Relaxed structures: Fm-3m Au(110) on I4/mcm Mo5Ge3(110)

6 cells of Au(110) on 2 of Mo5Ge3(110), with [1-1-2] along [001]; the film is strained by −1.6% and −2.4% in the plane and +3.3% along its normal. The learned potential PET-MAD placed the film on the substrate, for up to three pairs of terminations. DFT then relaxed up to 6 Å on each side of the interface, with the rest of the substrate held and the rest of the film rigid, and the same atoms of each slab alone.

The interface (Au48Ge24Mo40), relaxed in r2SCAN+rVV10:
112
Lattice="4.953 0 0 0 13.904 0 0 0 38.4" pbc="T T F"
Ge 1.234 -0.001 6.662
Ge 3.71 0.004 6.668
Ge 1.233 6.956 6.668
Ge 3.71 6.951 6.662
Ge 0.006 3.475 7.629
Ge 2.482 10.427 7.629
Mo 2.476 2.094 7.783
Mo 2.477 4.859 7.783
Mo 0 9.046 7.783
Mo 0.001 11.811 7.783
Mo 4.951 1.11 8.766
Mo 0.002 5.843 8.771
Mo 2.475 8.062 8.766
Mo 2.478 12.795 8.771
Ge 2.473 1.118 10.129
Mo 1.224 3.477 10.105
Mo 3.725 3.475 10.104
Ge 2.478 5.837 10.129
Ge 4.95 8.07 10.129
Mo 1.249 10.427 10.104
Mo 3.701 10.429 10.105
Ge 0.001 12.789 10.129
Mo 4.951 1.07 11.482
Mo 0 5.882 11.48
Mo 2.475 8.022 11.482
Mo 2.476 12.834 11.48
Ge 0 3.476 12.442
Ge 2.477 10.428 12.442
Mo 2.477 2.135 12.524
Mo 2.477 4.817 12.524
Mo 0 9.087 12.524
Mo 0 11.769 12.524
Ge 1.238 0 13.583
Ge 3.715 0 13.583
Ge 1.238 6.952 13.583
Ge 3.715 6.952 13.583
Mo 4.936 2.106 14.657
Ge 2.473 3.461 14.72
Mo 4.942 4.806 14.677
Mo 2.493 9.095 14.676
Ge 0.011 10.442 14.723
Mo 2.498 11.796 14.655
Mo 2.477 1.052 15.717
Mo 2.445 5.865 15.715
Mo 0.025 8.037 15.706
Mo 0.011 12.853 15.716
Mo 1.236 3.474 17.046
Ge 4.947 1.156 17.084
Mo 3.693 3.485 17.087
Ge 4.908 5.871 17.057
Ge 2.517 8.036 17.057
Mo 1.272 10.422 17.056
Mo 3.77 10.419 17.086
Ge 2.497 12.745 17.075
Mo 2.463 1.08 18.288
Mo 0.026 12.812 18.289
Mo 2.362 5.783 18.364
Mo 0.078 8.128 18.378
Mo 0.049 4.602 19.253
Mo 2.528 9.286 19.265
Mo 4.915 2.062 19.476
Mo 2.543 11.832 19.462
Ge 2.4 3.407 19.562
Ge 0.116 10.488 19.573
Au 3.796 6.74 20.475
Au 1.323 7.402 20.924
Au 2.191 1.105 21.032
Au 0.3 12.847 21.032
Au 3.914 3.82 21.577
Au 3.485 10.203 21.59
Au 4.603 1.216 22.5
Au 2.809 12.764 22.534
Au 1.35 3.488 22.803
Au 1.076 10.456 22.816
Au 2.716 5.914 22.905
Au 4.502 8.05 22.919
Au 2.1 1.125 24.146
Au 0.325 12.842 24.14
Au 3.717 3.437 24.344
Au 0.335 5.766 24.32
Au 1.999 8.197 24.323
Au 3.639 10.529 24.358
Au 4.54 1.146 25.735
Au 2.823 12.824 25.743
Au 1.215 3.455 25.781
Au 2.829 5.817 25.807
Au 4.492 8.147 25.81
Au 1.18 10.515 25.789
Au 2.021 1.192 27.28
Au 3.672 3.509 27.28
Au 0.369 5.827 27.28
Au 2.021 8.144 27.28
Au 3.672 10.461 27.28
Au 0.369 12.779 27.28
Au 4.5 1.194 28.763
Au 1.198 3.512 28.763
Au 2.849 5.829 28.763
Au 4.5 8.146 28.763
Au 1.198 10.464 28.763
Au 2.849 12.781 28.763
Au 2.024 1.191 30.356
Au 3.675 3.508 30.356
Au 0.373 5.825 30.356
Au 2.024 8.143 30.356
Au 3.675 10.46 30.356
Au 0.373 12.777 30.356
Au 4.502 1.19 31.711
Au 1.2 3.507 31.711
Au 2.851 5.825 31.711
Au 4.502 8.142 31.711
Au 1.2 10.459 31.711
Au 2.851 12.777 31.711

The strained slab of Fm-3m Au(110) alone (Au48), relaxed in r2SCAN+rVV10:
48
Lattice="4.953 0 0 0 13.904 0 0 0 24" pbc="T T F"
Au 2.054 1.19 6.844
Au 3.705 3.507 6.843
Au 0.402 5.825 6.843
Au 2.053 8.143 6.844
Au 3.704 10.46 6.845
Au 0.402 12.778 6.845
Au 4.53 1.191 8.182
Au 1.228 3.509 8.18
Au 2.878 5.825 8.179
Au 4.53 8.143 8.182
Au 1.228 10.46 8.181
Au 2.878 12.778 8.182
Au 2.053 1.194 9.776
Au 3.703 3.511 9.775
Au 0.402 5.828 9.775
Au 2.053 8.145 9.776
Au 3.704 10.463 9.776
Au 0.402 12.78 9.776
Au 4.53 1.196 11.237
Au 1.228 3.514 11.236
Au 2.879 5.83 11.236
Au 4.53 8.147 11.237
Au 1.228 10.465 11.237
Au 2.879 12.783 11.237
Au 2.054 1.199 12.763
Au 3.705 3.516 12.763
Au 0.403 5.833 12.763
Au 2.054 8.151 12.763
Au 3.705 10.468 12.763
Au 0.403 12.785 12.763
Au 4.534 1.201 14.246
Au 1.232 3.518 14.246
Au 2.883 5.836 14.246
Au 4.534 8.153 14.246
Au 1.232 10.47 14.246
Au 2.883 12.788 14.246
Au 2.058 1.197 15.839
Au 3.709 3.514 15.839
Au 0.407 5.832 15.839
Au 2.058 8.149 15.839
Au 3.709 10.467 15.839
Au 0.407 12.784 15.839
Au 4.536 1.196 17.194
Au 1.234 3.514 17.194
Au 2.885 5.831 17.194
Au 4.536 8.148 17.194
Au 1.234 10.466 17.194
Au 2.885 12.783 17.194

The interface (Au48Ge24Mo40), relaxed in r2SCAN+rVV10:
112
Lattice="4.953 0 0 0 13.904 0 0 0 40.32" pbc="T T F"
Ge 3.707 0 7.457
Ge 1.23 6.952 7.457
Ge 0.009 3.472 8.224
Ge 2.486 10.424 8.224
Mo 2.499 2.094 8.468
Mo 2.456 4.859 8.471
Mo 0.022 9.046 8.468
Mo 4.932 11.812 8.471
Mo 0.116 1.089 9.384
Mo 4.838 5.86 9.392
Mo 2.593 8.041 9.384
Mo 2.361 12.812 9.392
Mo 1.221 3.487 10.719
Mo 3.731 3.465 10.715
Mo 1.254 10.416 10.715
Mo 3.698 10.439 10.719
Ge 2.513 1.117 10.781
Ge 2.438 5.838 10.781
Ge 0.037 8.069 10.781
Ge 4.915 12.79 10.781
Mo 0.002 1.069 12.102
Mo 4.948 5.884 12.101
Mo 2.479 8.021 12.102
Mo 2.471 12.836 12.101
Ge 0 3.476 13.072
Ge 2.477 10.428 13.072
Mo 2.477 2.135 13.153
Mo 2.477 4.817 13.153
Mo 0 9.087 13.153
Mo 0 11.769 13.153
Ge 1.238 0 14.213
Ge 3.715 0 14.213
Ge 1.238 6.952 14.213
Ge 3.715 6.952 14.213
Mo 0 2.135 15.272
Mo 0 4.817 15.272
Mo 2.477 9.087 15.272
Mo 2.477 11.769 15.272
Ge 2.477 3.476 15.353
Ge 0 10.428 15.353
Mo 2.482 1.082 16.345
Mo 4.944 12.831 16.349
Mo 2.483 5.872 16.363
Mo 0.007 8.013 16.352
Ge 0.022 1.139 17.652
Mo 1.28 3.473 17.721
Mo 3.73 3.483 17.697
Ge 0.025 5.832 17.71
Ge 2.473 8.05 17.672
Mo 1.196 10.436 17.701
Mo 3.699 10.43 17.673
Ge 2.453 12.778 17.659
Mo 2.555 1.064 19.019
Mo 0.001 8.126 18.994
Mo 4.888 12.848 18.996
Mo 2.495 5.809 19.08
Mo 2.439 9.212 19.926
Mo 0.032 2.124 19.98
Mo 4.942 4.725 20.022
Mo 2.457 11.76 19.982
Ge 2.538 3.397 20.207
Ge 4.867 10.52 20.206
Ge 1.304 13.873 21.022
Ge 3.687 7.248 21.094
Au 1.159 7.053 21.374
Au 0.995 3.339 22.333
Au 3.148 5.174 22.333
Au 1.383 10.153 22.299
Au 4.452 0.926 22.459
Au 2.896 12.546 22.572
Au 0.552 5.672 23.823
Au 2.275 7.907 23.787
Au 3.877 10.155 23.768
Au 2.021 0.997 23.933
Au 3.72 3.169 24.021
Au 0.413 12.489 23.954
Au 3 5.608 25.315
Au 4.662 7.915 25.312
Au 1.365 10.177 25.301
Au 1.259 3.319 25.394
Au 2.92 12.523 25.44
Au 4.58 0.912 25.453
Au 2.157 7.904 26.844
Au 2.116 0.969 26.905
Au 3.774 3.3 26.915
Au 0.495 5.622 26.855
Au 3.806 10.192 26.858
Au 0.488 12.501 26.904
Au 4.618 0.957 28.375
Au 1.316 3.274 28.375
Au 2.967 5.591 28.375
Au 4.618 7.909 28.375
Au 1.316 10.226 28.375
Au 2.967 12.543 28.375
Au 2.144 0.959 29.857
Au 3.795 3.276 29.857
Au 0.493 5.593 29.857
Au 2.144 7.911 29.857
Au 3.795 10.228 29.857
Au 0.493 12.546 29.857
Au 4.622 0.955 31.45
Au 1.32 3.273 31.45
Au 2.971 5.59 31.45
Au 4.622 7.907 31.45
Au 1.32 10.225 31.45
Au 2.971 12.542 31.45
Au 2.147 0.954 32.805
Au 3.798 3.272 32.805
Au 0.496 5.589 32.805
Au 2.147 7.906 32.805
Au 3.798 10.224 32.805
Au 0.496 12.541 32.805

The interface (Au48Ge24Mo40), relaxed in r2SCAN+rVV10:
112
Lattice="4.953 0 0 0 13.904 0 0 0 38.4" pbc="T T F"
Ge 0.007 3.475 6.678
Ge 2.484 10.427 6.678
Mo 2.48 2.276 6.958
Mo 2.482 4.679 6.959
Mo 0.003 9.228 6.958
Mo 0.005 11.631 6.959
Mo 0.002 1.153 7.855
Mo 0.003 5.801 7.859
Mo 2.479 8.105 7.855
Mo 2.479 12.754 7.859
Mo 1.224 3.477 9.14
Mo 3.724 3.475 9.141
Mo 1.247 10.427 9.141
Mo 3.701 10.429 9.14
Ge 2.473 1.099 9.168
Ge 2.476 5.855 9.168
Ge 4.949 8.051 9.168
Ge 0 12.807 9.168
Mo 4.951 1.083 10.498
Mo 0.001 5.869 10.497
Mo 2.474 8.035 10.498
Mo 2.477 12.821 10.497
Mo 2.477 2.139 11.548
Ge 4.952 3.477 11.501
Mo 2.477 4.812 11.549
Mo 0 9.091 11.548
Ge 2.475 10.429 11.501
Mo 0 11.765 11.549
Ge 1.238 0 12.624
Ge 3.715 0 12.624
Ge 1.238 6.952 12.624
Ge 3.715 6.952 12.624
Mo 0 2.135 13.683
Mo 0 4.817 13.683
Mo 2.477 9.087 13.683
Mo 2.477 11.769 13.683
Ge 2.477 3.476 13.765
Ge 0 10.428 13.765
Mo 2.472 1.06 14.723
Mo 2.477 5.892 14.739
Mo 4.946 8.008 14.739
Mo 4.951 12.833 14.735
Ge 4.933 1.139 16.057
Mo 1.24 3.47 16.119
Mo 3.684 3.479 16.13
Ge 0.009 5.811 16.105
Ge 2.474 8.086 16.092
Mo 1.232 10.425 16.125
Mo 3.734 10.428 16.141
Ge 2.468 12.758 16.078
Mo 2.441 1.107 17.361
Mo 2.485 5.812 17.406
Mo 0.004 8.094 17.415
Mo 4.948 12.799 17.359
Mo 4.934 2.161 18.401
Mo 0.013 4.739 18.489
Mo 2.497 9.153 18.453
Mo 2.432 11.798 18.468
Ge 2.438 3.454 18.636
Ge 0.051 10.448 18.622
Ge 1.27 6.978 19.374
Ge 3.701 0.022 19.452
Ge 1.199 0.107 19.473
Ge 3.76 6.91 19.453
Au 3.526 10.54 20.733
Au 3.963 3.278 20.821
Au 0.892 12.226 21.232
Au 0.542 5.551 21.301
Au 2.501 7.978 21.368
Au 2.538 0.918 21.501
Au 1.506 3.261 22.598
Au 3.108 5.513 22.714
Au 0.023 0.921 22.756
Au 4.89 7.922 22.766
Au 1.6 10.154 22.81
Au 3.386 12.428 22.782
Au 4.019 3.229 24.14
Au 0.69 5.522 24.218
Au 0.843 12.492 24.24
Au 2.438 0.928 24.297
Au 2.407 7.835 24.267
Au 4.094 10.157 24.268
Au 4.889 0.923 25.74
Au 1.563 3.236 25.724
Au 3.213 5.519 25.736
Au 3.265 12.49 25.747
Au 4.883 7.835 25.759
Au 1.592 10.174 25.769
Au 2.403 0.905 27.238
Au 4.054 3.223 27.238
Au 0.752 5.54 27.238
Au 2.403 7.858 27.238
Au 4.054 10.175 27.238
Au 0.752 12.492 27.238
Au 4.883 0.908 28.721
Au 1.581 3.225 28.721
Au 3.232 5.543 28.721
Au 4.883 7.86 28.721
Au 1.581 10.177 28.721
Au 3.232 12.495 28.721
Au 2.407 0.904 30.314
Au 4.058 3.221 30.314
Au 0.756 5.539 30.314
Au 2.407 7.856 30.314
Au 4.058 10.173 30.314
Au 0.756 12.491 30.314
Au 4.885 0.903 31.669
Au 1.583 3.221 31.669
Au 3.234 5.538 31.669
Au 4.885 7.855 31.669
Au 1.583 10.173 31.669
Au 3.234 12.49 31.669
